Relaxed point defects in CdLi4Ge2Te3Se4 (C2)

Each is one defect in a periodic cell, named by the atoms that it adds and removes. Nearby atoms may have rearranged, and its site needn't be the most stable one. Unless it was free, the lattice is the bulk crystal's, which may come from another functional.

Se in place of one Li atom (Cd4Ge8Li15Se17Te12, charge -2, atomic moments summing to 0.6 μB), loosely relaxed in r2SCAN+rVV10:
56
Lattice="1.1941 6.1199 -9.2361 1.1941 -6.1199 -9.2361 -13.0904 0 0.022" pbc="T T T"
Li -1.687 0.214 -16.875
Se -3.589 -1.299 -16.331
Ge -5.551 -0.05 -15.865
Se -7.388 -1.286 -15.115
Se -0.87 1.791 -15.142
Li -9.279 0.338 -14.743
Li -2.629 -2.644 -14.429
Te 1.741 -1.445 -13.995
Te -4.733 1.521 -13.847
Li -6.735 -2.82 -13.233
Li -0.277 0.363 -13.195
Se -8.848 1.595 -12.633
Li -6.749 2.91 -12.623
Se -2.069 -1.234 -12.486
Ge -10.569 -3.058 -12.021
Ge -4.01 -0.084 -11.881
Ge -10.579 2.965 -11.89
Se 0.602 -4.352 -11.493
Se -5.931 -1.348 -11.325
Se 0.631 1.684 -11.261
Li -1.298 3.249 -10.92
Li -1.26 -2.832 -10.765
Li -7.913 0.153 -10.837
Te -9.767 4.646 -10.09
Te -3.203 -4.531 -9.952
Te -9.752 -1.674 -10.043
Te -3.198 1.511 -10.002
Cd 1.154 -5.907 -9.37
Cd -5.479 -3.003 -9.24
Cd -11.794 0.048 -9.179
Cd -5.295 3.223 -9.155
Te -7.516 1.686 -8.674
Te -0.981 4.637 -8.588
Te -7.682 -4.589 -8.416
Te -0.984 -1.462 -8.416
Li -9.43 3.308 -7.699
Li -3.089 0.153 -7.596
Se -11.339 -4.306 -7.328
Se -4.957 -1.457 -7.175
Se -11.359 1.748 -7.154
Se -9.172 -1.43 -6.935
Ge -0.178 3.052 -6.704
Ge -0.165 -3.166 -6.645
Ge -6.987 -0.149 -6.647
Se -2.087 1.883 -6.028
Li -3.902 -2.689 -5.288
Li -10.457 0.168 -5.35
Te 0.559 -1.58 -4.654
Se -8.364 -1.192 -4.646
Te -5.786 1.666 -4.648
Li -1.478 0.355 -4.139
Se -9.939 1.8 -3.486
Se -3.276 -1.198 -3.36
Ge -5.126 0.1 -2.711
Se -6.975 -1.214 -1.952
Li -9.005 0.279 -1.7

Se in place of one Cd atom (Cd3Ge8Li16Se17Te12, charge +2), relaxed in r2SCAN+rVV10:
56
Lattice="1.1941 6.1199 -9.2361 1.1941 -6.1199 -9.2361 -13.0904 0 0.022" pbc="T T T"
Li -1.75 0.192 -16.871
Se -3.615 -1.392 -16.347
Ge -5.483 -0.053 -15.794
Se -0.979 1.823 -15.152
Se -7.398 -1.208 -15.117
Li -2.712 -2.687 -14.405
Li -9.138 0.395 -14.373
Te -11.25 -1.482 -13.778
Te -4.765 1.542 -13.818
Li -0.312 0.341 -13.272
Li -6.74 -2.692 -13.238
Se -2.081 -1.221 -12.515
Se -8.667 1.94 -12.399
Ge -10.692 2.975 -11.927
Ge -10.388 -3.062 -11.846
Ge -3.975 -0.032 -11.849
Se 0.717 -4.378 -11.428
Se -5.847 -1.357 -11.31
Se 0.579 1.665 -11.324
Li -1.327 3.253 -10.925
Li -1.313 -2.874 -10.837
Li -7.749 0.178 -10.85
Te -3.199 -4.618 -9.993
Te -9.913 4.661 -10.019
Te -9.704 -1.507 -9.933
Te -3.185 1.54 -9.941
Se 1.18 -5.882 -9.302
Cd -5.345 -2.931 -9.215
Cd -11.893 0.108 -9.195
Cd -5.346 3.19 -9.222
Te -1.023 -1.479 -8.494
Te -7.512 1.538 -8.504
Te -0.822 4.602 -8.479
Te -7.498 -4.611 -8.443
Li -9.414 -2.895 -7.595
Li -2.954 0.229 -7.562
Li -9.368 3.287 -7.567
Se -11.459 -4.401 -7.075
Se -4.848 -1.334 -7.139
Se -11.263 1.7 -7.127
Ge -0.337 -3.096 -6.631
Ge -6.732 -0.033 -6.592
Ge 0.005 3.017 -6.532
Se -2.002 1.972 -5.999
Se -8.632 -1.222 -5.936
Li -3.981 -2.692 -5.22
Li -10.392 0.353 -5.193
Te 0.584 -1.539 -4.694
Te -5.944 1.546 -4.625
Li -1.521 0.333 -4.1
Li -7.997 -2.685 -4.042
Se -3.307 -1.211 -3.342
Se -9.755 1.831 -3.301
Ge -5.214 -0.047 -2.654
Se -7.08 -1.392 -2.1
Li -8.926 0.224 -1.586

Se in place of one Cd atom (Cd3Ge8Li16Se17Te12, charge +1, atomic moments summing to 0.6 μB), loosely relaxed in r2SCAN+rVV10:
56
Lattice="1.1941 6.1199 -9.2361 1.1941 -6.1199 -9.2361 -13.0904 0 0.022" pbc="T T T"
Li -1.642 0.209 -16.862
Se -3.57 -1.342 -16.363
Ge -5.467 -0.035 -15.813
Se -7.374 -1.208 -15.147
Se -0.977 1.883 -15.139
Li -9.165 0.44 -14.579
Te -11.206 -1.445 -13.827
Te -4.758 1.546 -13.819
Li -0.312 0.321 -13.316
Li -6.805 3.431 -13.259
Li -6.732 -2.67 -13.246
Se -8.66 1.853 -12.552
Se -2.086 -1.239 -12.512
Ge -10.647 2.924 -11.999
Ge -10.382 -2.987 -11.855
Ge -3.976 -0.04 -11.854
Se 0.801 -4.303 -11.39
Se 0.619 1.618 -11.36
Se -5.862 -1.34 -11.305
Li -7.753 0.23 -10.857
Li -1.28 3.216 -10.929
Li -1.243 -2.862 -10.807
Te -3.194 -4.588 -9.984
Te -3.193 1.555 -9.971
Te -9.879 4.535 -10.044
Te -9.662 -1.464 -9.924
Cd -5.347 -2.915 -9.208
Cd -11.893 0.093 -9.191
Cd -5.33 3.223 -9.218
Te -1.039 -1.447 -8.471
Te -7.502 1.576 -8.486
Te -7.515 -4.568 -8.426
Te -0.856 4.459 -8.436
Li -9.519 -2.887 -7.587
Li -2.939 0.274 -7.559
Li -9.423 3.253 -7.537
Se -11.534 -4.364 -7.151
Se -4.84 -1.302 -7.14
Se -11.297 1.65 -7.08
Ge -0.294 -3.052 -6.606
Ge -6.738 -0.023 -6.587
Ge -0.043 2.957 -6.462
Se -8.627 -1.222 -5.926
Se -2.018 1.883 -5.858
Li -3.987 -2.668 -5.215
Li -3.897 3.431 -5.19
Li -10.408 0.33 -5.135
Te 0.532 -1.489 -4.629
Te -5.945 1.554 -4.617
Li -1.521 0.377 -3.915
Se -3.339 -1.219 -3.303
Se -9.744 1.884 -3.303
Ge -5.23 -0.031 -2.625
Se -7.125 -1.348 -2.076
Li -8.994 0.263 -1.567
Se -0.06 -0.125 -0.279

Se in place of one Ge atom (Cd4Ge7Li16Se17Te12, charge +2), loosely relaxed in r2SCAN+rVV10:
56
Lattice="1.1941 6.1199 -9.2361 1.1941 -6.1199 -9.2361 -13.0904 0 0.022" pbc="T T T"
Li -1.671 0.27 -16.849
Se -3.579 -1.3 -16.41
Ge -5.517 -0.047 -15.89
Se -7.396 -1.238 -15.203
Se -0.752 1.919 -15.105
Li -9.133 0.275 -14.267
Te -4.693 1.573 -13.952
Te -11.225 -1.508 -13.775
Li -6.883 -2.76 -13.278
Li -0.2 0.263 -13.251
Li -6.76 3.35 -13.256
Se -2.128 -1.282 -12.824
Se -8.531 1.802 -12.425
Ge -4.001 -0.146 -12.087
Ge -10.586 -3.084 -11.761
Ge -10.435 2.98 -11.831
Se 0.692 1.784 -11.455
Se -5.883 -1.382 -11.416
Se -5.676 4.561 -11.323
Se 0.574 -4.298 -11.17
Li -1.381 -2.695 -10.961
Li -7.836 0.072 -10.768
Li -1.144 3.325 -10.808
Te -3.042 1.337 -10.087
Te -3.166 -4.56 -9.994
Te -9.722 4.671 -10.037
Te -9.902 -1.478 -9.861
Cd -5.389 -2.959 -9.314
Cd 1.084 0.292 -9.305
Cd 1.159 -6.004 -9.228
Cd -5.461 3.186 -9.081
Te -1.555 -0.723 -8.973
Te -7.537 -4.634 -8.56
Te -7.517 1.454 -8.43
Te -0.985 4.602 -8.402
Li -9.455 3.273 -7.672
Li -9.417 -2.892 -7.584
Se -4.899 -1.406 -7.177
Li -3.24 0.425 -7.199
Se -11.381 1.74 -7.146
Se -11.319 -4.502 -6.975
Se -0.06 -3.029 -6.636
Ge -6.765 -0.129 -6.524
Ge -0.141 3.05 -6.518
Se -8.672 -1.27 -5.849
Se -1.996 1.9 -5.708
Li -3.857 -2.618 -5.257
Li -10.32 0.5 -5.265
Li -4.023 3.298 -5.341
Te -12.337 -1.499 -4.566
Te -5.992 1.458 -4.567
Li -1.369 0.378 -3.861
Se -3.189 -1.25 -3.316
Se -9.897 1.829 -3.195
Ge -5.082 -0.092 -2.614
Li -8.823 0.073 -1.714

Se in place of one Ge atom (Cd4Ge7Li16Se17Te12, charge +1, atomic moments summing to 0.6 μB), relaxed in r2SCAN+rVV10:
56
Lattice="1.1941 6.1199 -9.2361 1.1941 -6.1199 -9.2361 -13.0904 0 0.022" pbc="T T T"
Li -1.697 0.197 -16.934
Se -3.59 -1.341 -16.403
Ge -5.505 -0.058 -15.862
Se -0.883 1.892 -15.257
Se -7.405 -1.217 -15.167
Li -9.197 0.362 -14.404
Te -4.698 1.546 -13.896
Te -11.237 -1.478 -13.799
Li -6.835 -2.724 -13.263
Li -0.228 0.374 -13.319
Li -6.768 3.375 -13.257
Se -2.086 -1.249 -12.744
Se -8.599 1.849 -12.52
Ge -3.964 -0.12 -11.989
Ge -10.476 3.059 -11.85
Ge -10.551 -3.064 -11.786
Se -5.864 -1.366 -11.375
Se 0.694 1.768 -11.427
Se -5.752 4.616 -11.301
Se 0.618 -4.301 -11.215
Li -1.323 -2.724 -10.919
Li -7.831 0.154 -10.847
Li -1.198 3.262 -10.827
Te -3.167 -4.574 -10.04
Te -3.025 1.31 -9.981
Te -9.832 -1.456 -9.897
Te -9.693 4.599 -9.944
Cd 1.198 -6.037 -9.292
Cd -5.355 -2.962 -9.297
Cd 1.095 0.25 -9.282
Cd -5.292 3.099 -9.151
Te -1.38 -1.033 -8.736
Te -7.504 -4.608 -8.509
Te -7.484 1.495 -8.465
Te -0.955 4.576 -8.443
Li -9.443 -2.884 -7.598
Li -9.429 3.225 -7.592
Se -4.905 -1.412 -7.153
Li -3.164 0.339 -7.225
Se -11.383 -4.462 -7.139
Se -11.375 1.708 -7.106
Se -0.166 -3.016 -6.721
Ge -6.776 -0.108 -6.565
Ge -0.133 3.043 -6.529
Se -8.677 -1.25 -5.871
Se -2.016 1.909 -5.747
Li -3.994 3.346 -5.288
Li -3.896 -2.662 -5.243
Li -10.366 0.453 -5.172
Te -5.984 1.475 -4.6
Te -12.395 -1.324 -4.427
Li -1.434 0.394 -3.858
Se -3.236 -1.263 -3.318
Se -9.837 1.872 -3.187
Ge -5.134 -0.096 -2.641
Li -8.901 0.097 -1.643

Te in place of one Li atom (Cd4Ge8Li15Se16Te13, charge +1), relaxed in r2SCAN+rVV10:
56
Lattice="1.1941 6.1199 -9.2361 1.1941 -6.1199 -9.2361 -13.0904 0 0.022" pbc="T T T"
Li -1.663 0.242 -16.841
Ge -5.352 -0.022 -15.879
Se -7.286 -1.265 -15.135
Se -0.872 1.821 -15.081
Te -8.717 0.949 -14.583
Te -11.275 -1.651 -13.915
Te -4.704 1.529 -13.858
Li -0.164 0.245 -13.285
Li -6.838 -2.777 -13.101
Se -2.06 -1.255 -12.576
Se -8.483 2.163 -12.162
Ge -10.57 -3.151 -11.88
Ge -3.947 -0.079 -11.893
Ge -10.651 3.101 -11.752
Se 0.633 -4.437 -11.31
Se -5.871 -1.325 -11.313
Se 0.649 1.662 -11.349
Li -1.252 -2.867 -10.866
Li -1.263 3.244 -10.879
Li -7.768 0.195 -10.736
Te -9.757 -1.506 -10.055
Te -3.182 -4.565 -9.977
Te -3.176 1.513 -10.021
Te -9.809 4.663 -9.889
Cd -5.323 3.178 -9.262
Cd 1.038 -6.057 -9.234
Cd -5.334 -2.91 -9.236
Cd 1.16 0.069 -9.243
Te -7.451 -4.665 -8.557
Te -1.075 -1.489 -8.477
Te -7.52 1.62 -8.397
Te -1.042 4.521 -8.445
Li -9.239 -2.821 -7.681
Li -3.031 0.188 -7.645
Li -9.618 3.222 -7.57
Se -11.448 -4.094 -7.444
Se -4.72 4.738 -7.164
Se -4.895 -1.361 -7.111
Se -11.459 1.622 -7.135
Ge -0.29 -3.002 -6.563
Ge -0.277 2.893 -6.568
Ge -6.739 -0.001 -6.548
Se -8.658 -1.177 -5.941
Se -2.166 1.715 -5.911
Li -3.895 -2.688 -5.215
Li -10.461 0.369 -5.221
Li -3.896 3.357 -5.212
Te -12.494 -1.489 -4.562
Te -5.973 1.57 -4.572
Li -7.863 -2.629 -4.133
Li -1.501 0.346 -3.966
Se -3.3 -1.229 -3.303
Se -9.861 1.778 -3.281
Ge -5.175 -0.031 -2.617
Se -7.041 -1.385 -2.123
Li -9.001 0.092 -1.683

Te in place of one Li atom (Cd4Ge8Li15Se16Te13, charge +3), loosely relaxed in r2SCAN+rVV10:
56
Lattice="1.1941 6.1199 -9.2361 1.1941 -6.1199 -9.2361 -13.0904 0 0.022" pbc="T T T"
Li -1.715 0.205 -16.784
Se -3.693 -1.271 -16.38
Ge -5.516 -0.008 -15.657
Se -7.478 -1.117 -15.177
Se -0.905 1.841 -15.117
Li -2.679 -2.63 -14.474
Li -9.324 0.315 -14.415
Te 1.745 -1.502 -13.852
Te -4.721 1.638 -13.801
Li -6.838 -2.655 -13.313
Li -0.295 0.349 -13.235
Li -6.804 3.331 -13.045
Se -2.095 -1.199 -12.541
Se -8.659 1.702 -12.519
Ge -10.598 -3.201 -11.98
Ge -3.961 -0.001 -11.866
Ge -10.521 2.941 -11.864
Se 0.632 -4.462 -11.379
Se -5.86 -1.335 -11.402
Se 0.659 1.679 -11.35
Li -1.292 -2.904 -10.927
Li -1.28 3.22 -10.893
Li -7.562 0.313 -10.76
Te -9.787 -1.404 -10.102
Te -3.227 1.577 -9.975
Te -9.725 4.507 -9.977
Te -3.185 -4.594 -9.921
Cd -5.073 -2.656 -9.295
Cd 1.039 0.266 -9.159
Cd -5.372 3.233 -9.24
Te -7.286 -4.521 -8.555
Te -0.959 -1.573 -8.534
Te -1.067 4.533 -8.47
Te -7.516 1.581 -8.389
Te -9.463 -2.893 -7.624
Li -2.788 0.247 -7.629
Li -9.476 3.275 -7.543
Se -11.626 -4.738 -7.196
Se -4.685 -1.286 -7.092
Se -11.383 1.738 -7.077
Ge -0.239 -3.116 -6.608
Ge -6.48 0.111 -6.564
Ge -0.223 2.999 -6.58
Se -2.104 1.841 -5.876
Se -8.372 -1.135 -5.773
Li -3.852 -2.662 -5.167
Li -10.45 0.346 -5.235
Te -12.404 -1.591 -4.642
Te -5.919 1.638 -4.537
Li -1.438 0.274 -4.079
Se -3.304 -1.195 -3.259
Se -9.823 1.865 -3.345
Ge -5.182 -0.002 -2.597
Se -7.122 -1.233 -2.019
Li -9.165 0.17 -1.716
Cd -0.12 -0.125 -0.237

Te in place of one Li atom (Cd4Ge8Li15Se16Te13, charge -1), relaxed in r2SCAN+rVV10:
56
Lattice="1.1941 6.1199 -9.2361 1.1941 -6.1199 -9.2361 -13.0904 0 0.022" pbc="T T T"
Li -1.605 0.253 -16.796
Ge -5.332 -0.153 -15.934
Se -7.076 -1.587 -15.33
Se -0.924 1.948 -15.112
Te -11.042 -1.477 -14.068
Te -4.572 1.454 -13.958
Te -8.208 0.403 -13.608
Li -0.043 0.34 -13.384
Li -6.763 3.21 -13.422
Li -6.927 -2.556 -13.063
Se -1.943 -1.237 -12.675
Ge -10.538 -3.014 -11.967
Ge -3.839 -0.083 -11.947
Se -8.569 2.347 -11.824
Ge -10.72 3.312 -11.744
Se 0.619 -4.267 -11.426
Se 0.627 1.772 -11.384
Se -5.64 -1.439 -11.253
Li -1.303 -2.81 -10.896
Li -7.713 -0.026 -10.928
Li -1.265 3.332 -10.881
Te -3.146 1.554 -10.081
Te -3.142 -4.605 -9.975
Te -9.768 -1.551 -9.974
Te -9.985 4.929 -9.864
Cd 1.179 0.161 -9.304
Cd -5.377 3.142 -9.346
Cd 0.959 -5.664 -9.155
Cd -5.238 -2.951 -9.092
Te -7.498 1.454 -8.555
Te -7.438 -4.621 -8.483
Te -1.015 -1.466 -8.532
Te -0.992 4.611 -8.497
Li -9.564 3.199 -7.825
Li -2.953 0.226 -7.711
Li -9.5 -2.977 -7.602
Se -4.64 4.714 -7.308
Se -11.439 1.678 -7.173
Se -4.839 -1.274 -7.067
Se -11.496 -4.384 -6.934
Ge -0.233 -2.993 -6.596
Ge -0.253 3.001 -6.581
Ge -6.769 0.001 -6.547
Se -2.168 1.78 -5.982
Se -8.648 -1.255 -5.942
Li -10.419 0.389 -5.261
Li -3.951 3.366 -5.276
Li -3.906 -2.619 -5.211
Te 0.532 -1.356 -4.635
Te -6.062 1.599 -4.545
Li -1.538 0.436 -4.014
Se -3.31 -1.171 -3.326
Se -9.844 1.845 -3.311
Ge -5.221 -0.025 -2.637
Se -7.095 -1.406 -2.201
Li -9.024 0.152 -1.644

Te in place of one Li atom (Cd4Ge8Li15Se16Te13, charge -3), relaxed in r2SCAN+rVV10:
56
Lattice="1.1941 6.1199 -9.2361 1.1941 -6.1199 -9.2361 -13.0904 0 0.022" pbc="T T T"
Li -1.763 0.253 -16.782
Se -3.545 -1.362 -16.363
Ge -5.657 -0.135 -15.651
Se -0.866 1.964 -15.165
Li -2.791 -2.666 -14.419
Te -11.107 -1.567 -14.065
Te -8.145 -0.172 -13.992
Te -4.439 1.794 -13.762
Li -0.031 0.357 -13.433
Li -6.635 3.419 -13.288
Li -7.016 -2.689 -13
Se -1.9 -1.123 -12.609
Se -8.572 2.14 -12.266
Ge -10.593 -3.062 -11.936
Ge -3.803 0.119 -11.934
Ge -10.61 3.232 -11.874
Se 0.598 1.838 -11.484
Se 0.603 -4.32 -11.288
Se -5.588 -1.368 -11.336
Li -7.727 -0.022 -11.14
Li -1.352 -2.83 -10.927
Li -1.301 3.33 -10.773
Te -9.817 -1.462 -10.044
Te -3.201 -4.545 -9.946
Te -3.14 1.568 -9.89
Te -9.857 4.765 -9.925
Cd 1.033 0.146 -9.475
Cd -5.39 -2.906 -9.157
Cd 1.148 -5.815 -9.059
Cd -5.312 3.243 -9.138
Te -7.445 1.387 -8.662
Te -1.073 -1.496 -8.567
Te -7.527 -4.524 -8.529
Te -1.014 4.682 -8.442
Li -9.742 2.902 -7.981
Li -9.453 -2.868 -7.666
Li -3.01 0.135 -7.631
Se -11.677 1.564 -7.255
Se -4.896 -1.336 -7.019
Se -11.383 -4.348 -6.903
Ge -0.173 -2.988 -6.655
Ge -6.778 0.027 -6.559
Ge -0.431 2.944 -6.553
Se -8.462 3.845 -6.17
Se -8.66 -1.203 -5.906
Se -2.335 1.712 -5.897
Li -10.436 0.476 -5.37
Li -3.739 -2.532 -5.127
Te 0.567 -1.345 -4.688
Te -6.092 1.604 -4.503
Li -1.479 0.448 -3.961
Se -9.965 1.727 -3.271
Se -3.235 -1.119 -3.207
Ge -5.2 -0.003 -2.601
Se -7.064 -1.353 -2.05
Li -8.978 0.214 -1.553

Te in place of one Li atom (Cd4Ge8Li15Se16Te13, charge +2, atomic moments summing to 0.6 μB), loosely relaxed in r2SCAN+rVV10:
56
Lattice="1.1941 6.1199 -9.2361 1.1941 -6.1199 -9.2361 -13.0904 0 0.022" pbc="T T T"
Li -1.703 0.202 -16.803
Se -10.508 1.3 -16.431
Se -3.652 -1.296 -16.34
Ge -5.504 -0.03 -15.679
Se -7.458 -1.159 -15.167
Se -0.971 1.884 -15.131
Li -2.608 -2.634 -14.45
Li -9.298 0.306 -14.405
Te 1.755 -1.523 -13.895
Te -4.731 1.618 -13.797
Li -6.861 -2.682 -13.271
Li -0.28 0.344 -13.303
Li -6.736 3.4 -12.965
Se -2.084 -1.184 -12.513
Se -8.604 1.753 -12.537
Ge -10.602 -3.164 -11.961
Ge -3.975 -0.003 -11.86
Ge -10.501 2.951 -11.918
Se 0.604 -4.471 -11.463
Se -5.888 -1.311 -11.381
Se 0.69 1.671 -11.407
Li -1.287 -2.916 -10.92
Li -1.245 3.22 -10.948
Li -7.764 0.192 -10.768
Te -9.788 -1.6 -10.01
Te -3.206 1.604 -10.007
Te -9.753 4.53 -10.015
Te -3.213 -4.537 -9.9
Cd -5.169 -2.654 -9.259
Cd 1.171 0.149 -9.276
Cd -5.347 3.246 -9.219
Te -0.943 -1.563 -8.562
Te -1.074 4.521 -8.524
Te -7.386 -4.473 -8.434
Te -7.499 1.581 -8.437
Li -2.767 0.257 -7.683
Li -9.468 3.273 -7.585
Se -11.376 1.718 -7.187
Se -4.688 -1.23 -7.103
Te -9.433 -3.101 -7.03
Ge -0.266 -3.156 -6.662
Ge -6.484 0.17 -6.554
Ge -0.191 2.993 -6.639
Se -2.073 1.832 -5.925
Se -8.302 -1.032 -5.617
Li -10.435 0.378 -5.316
Li -3.915 -2.62 -5.178
Te -12.371 -1.61 -4.728
Te -5.873 1.715 -4.534
Li -1.421 0.246 -4.14
Se -9.872 1.833 -3.393
Se -3.33 -1.166 -3.265
Ge -5.194 0.054 -2.584
Se -7.125 -1.153 -1.934
Li -9.19 0.25 -1.669
Cd -0.148 -0.078 -0.299

Te in place of one Li atom (Cd4Ge8Li15Se16Te13, charge -2, atomic moments summing to 0.6 μB), relaxed in r2SCAN+rVV10:
56
Lattice="1.1941 6.1199 -9.2361 1.1941 -6.1199 -9.2361 -13.0904 0 0.022" pbc="T T T"
Li -1.729 0.27 -16.789
Se -3.553 -1.32 -16.37
Ge -5.621 -0.127 -15.687
Se -0.901 1.967 -15.156
Li -2.79 -2.659 -14.417
Te -11.178 -1.593 -14.012
Te -8.092 -0.04 -14.049
Te -4.484 1.698 -13.764
Li -0.077 0.362 -13.422
Li -6.993 -2.612 -13.067
Se -1.935 -1.139 -12.585
Se -8.568 2.148 -12.26
Ge -10.595 -3.083 -11.912
Ge -3.834 0.063 -11.881
Ge -10.626 3.22 -11.891
Se 0.614 1.809 -11.464
Se 0.609 -4.353 -11.281
Se -5.627 -1.399 -11.302
Li -7.741 -0.021 -11.146
Li -1.331 -2.843 -10.916
Li -1.288 3.321 -10.807
Te -3.2 -4.562 -9.959
Te -9.808 -1.477 -10.034
Te -9.879 4.763 -9.959
Te -3.147 1.578 -9.896
Cd 1.059 0.141 -9.432
Cd 1.144 -5.816 -9.052
Cd -5.367 -2.941 -9.12
Cd -5.339 3.243 -9.149
Te -7.455 1.382 -8.668
Te -1.077 -1.48 -8.566
Te -7.542 -4.577 -8.472
Te -1.012 4.659 -8.445
Li -9.705 2.928 -8.011
Li -9.495 -2.888 -7.63
Li -2.984 0.174 -7.604
Se -11.607 1.574 -7.213
Se -4.884 -1.319 -7.038
Se -11.423 -4.375 -6.875
Ge -0.204 -2.995 -6.656
Ge -6.779 0.022 -6.572
Ge -0.353 2.96 -6.589
Se -8.35 3.983 -6.263
Se -8.658 -1.21 -5.917
Se -2.254 1.783 -5.883
Li -10.43 0.441 -5.298
Li -3.807 -2.564 -5.151
Te 0.545 -1.352 -4.685
Te -6.082 1.6 -4.523
Li -7.84 -2.698 -4.069
Li -1.497 0.429 -3.954
Se -9.909 1.788 -3.272
Se -3.273 -1.143 -3.239
Ge -5.219 -0.01 -2.613
Se -7.082 -1.356 -2.064
Li -8.994 0.203 -1.566

Te in place of one Li atom (Cd4Ge8Li15Se16Te13, charge -4, atomic moments summing to 0.6 μB), loosely relaxed in r2SCAN+rVV10:
56
Lattice="1.1941 6.1199 -9.2361 1.1941 -6.1199 -9.2361 -13.0904 0 0.022" pbc="T T T"
Li -1.76 0.229 -16.808
Ge -5.685 -0.14 -15.685
Se -0.882 1.964 -15.224
Te -11.086 -1.562 -14.075
Te -8.13 -0.13 -13.868
Te -4.46 1.785 -13.791
Li -0.036 0.381 -13.455
Li -6.668 3.377 -13.273
Li -7.046 -2.676 -12.916
Se -1.936 -1.133 -12.717
Se -8.482 2.114 -12.081
Ge -3.807 0.114 -11.965
Ge -10.599 -3.078 -11.941
Ge -10.572 3.299 -11.775
Se 0.596 1.796 -11.49
Se 0.604 -4.356 -11.317
Se -5.54 -1.402 -11.291
Li -1.357 -2.854 -11.055
Li -7.696 -0.096 -11.069
Li -1.256 3.306 -10.787
Te -3.159 -4.559 -9.963
Te -9.857 -1.479 -10.04
Te -3.156 1.595 -9.935
Te -9.769 4.813 -9.689
Cd 0.969 0.135 -9.508
Cd -5.371 3.226 -9.209
Cd -5.273 -2.871 -9.078
Cd -11.91 -5.816 -9.023
Te -1.148 -1.519 -8.711
Te -7.465 1.352 -8.646
Te -7.466 -4.421 -8.534
Te -1.001 4.673 -8.451
Li -9.712 2.875 -7.892
Li -9.466 -2.86 -7.662
Li -2.966 0.176 -7.667
Se -11.687 1.551 -7.277
Se -4.772 4.755 -7.208
Se -4.844 -1.272 -6.961
Se -11.416 -4.311 -6.923
Ge -0.211 -2.93 -6.725
Ge -0.41 2.954 -6.563
Ge -6.777 0.038 -6.527
Se -8.442 3.843 -6.081
Se -8.661 -1.209 -5.893
Se -2.328 1.74 -5.902
Li -10.496 0.435 -5.375
Li -4.046 3.444 -5.266
Li -3.734 -2.565 -5.108
Te 0.521 -1.35 -4.792
Te -6.122 1.634 -4.479
Li -1.454 0.413 -4.014
Se -9.981 1.695 -3.274
Se -3.228 -1.126 -3.208
Ge -5.198 -0.002 -2.611
Se -7.093 -1.323 -2.083
Li -9.002 0.243 -1.489

Te in place of one Cd atom (Cd3Ge8Li16Se16Te13, charge +2), loosely relaxed in r2SCAN+rVV10:
56
Lattice="1.1941 6.1199 -9.2361 1.1941 -6.1199 -9.2361 -13.0904 0 0.022" pbc="T T T"
Li -1.766 0.22 -16.837
Se -3.619 -1.387 -16.354
Ge -5.49 -0.056 -15.804
Se -7.398 -1.222 -15.131
Se -0.934 1.843 -15.13
Li -9.142 0.36 -14.393
Te -11.267 -1.457 -13.832
Te -4.771 1.539 -13.83
Li -6.797 3.425 -13.272
Li -6.745 -2.704 -13.249
Li -0.307 0.35 -13.246
Se -2.088 -1.219 -12.534
Se -8.644 1.889 -12.457
Ge -10.404 -3.011 -11.894
Ge -3.989 -0.044 -11.867
Ge -10.633 2.962 -11.93
Se 0.676 -4.29 -11.508
Se -5.855 -1.373 -11.319
Se 0.614 1.679 -11.322
Li -1.327 3.216 -10.934
Li -1.346 -2.843 -10.835
Li -7.738 0.184 -10.848
Te -3.191 -4.62 -9.982
Te -9.707 -1.496 -9.96
Te -3.201 1.523 -9.963
Te -9.794 4.596 -10.019
Te 1.165 -5.842 -9.272
Cd -5.343 -2.93 -9.217
Cd -11.89 0.11 -9.202
Cd -5.349 3.186 -9.223
Te -7.502 -4.616 -8.461
Te -1.01 -1.475 -8.481
Te -7.506 1.524 -8.488
Te -0.948 4.528 -8.452
Li -9.366 -2.856 -7.613
Li -2.96 0.223 -7.578
Li -9.373 3.252 -7.55
Se -4.841 -1.349 -7.133
Se -11.299 1.705 -7.133
Se -11.401 -4.305 -6.994
Ge -0.307 -3.03 -6.574
Ge -6.72 -0.043 -6.58
Ge -0.062 2.978 -6.522
Se -8.623 -1.222 -5.922
Se -2.038 1.904 -5.945
Li -3.973 -2.705 -5.215
Li -10.392 0.36 -5.221
Li -3.911 3.425 -5.18
Te 0.598 -1.487 -4.633
Te -5.937 1.54 -4.615
Li -1.532 0.303 -4.071
Se -3.313 -1.232 -3.324
Se -9.787 1.845 -3.326
Ge -5.209 -0.051 -2.643
Se -7.08 -1.388 -2.096
Li -8.915 0.246 -1.62
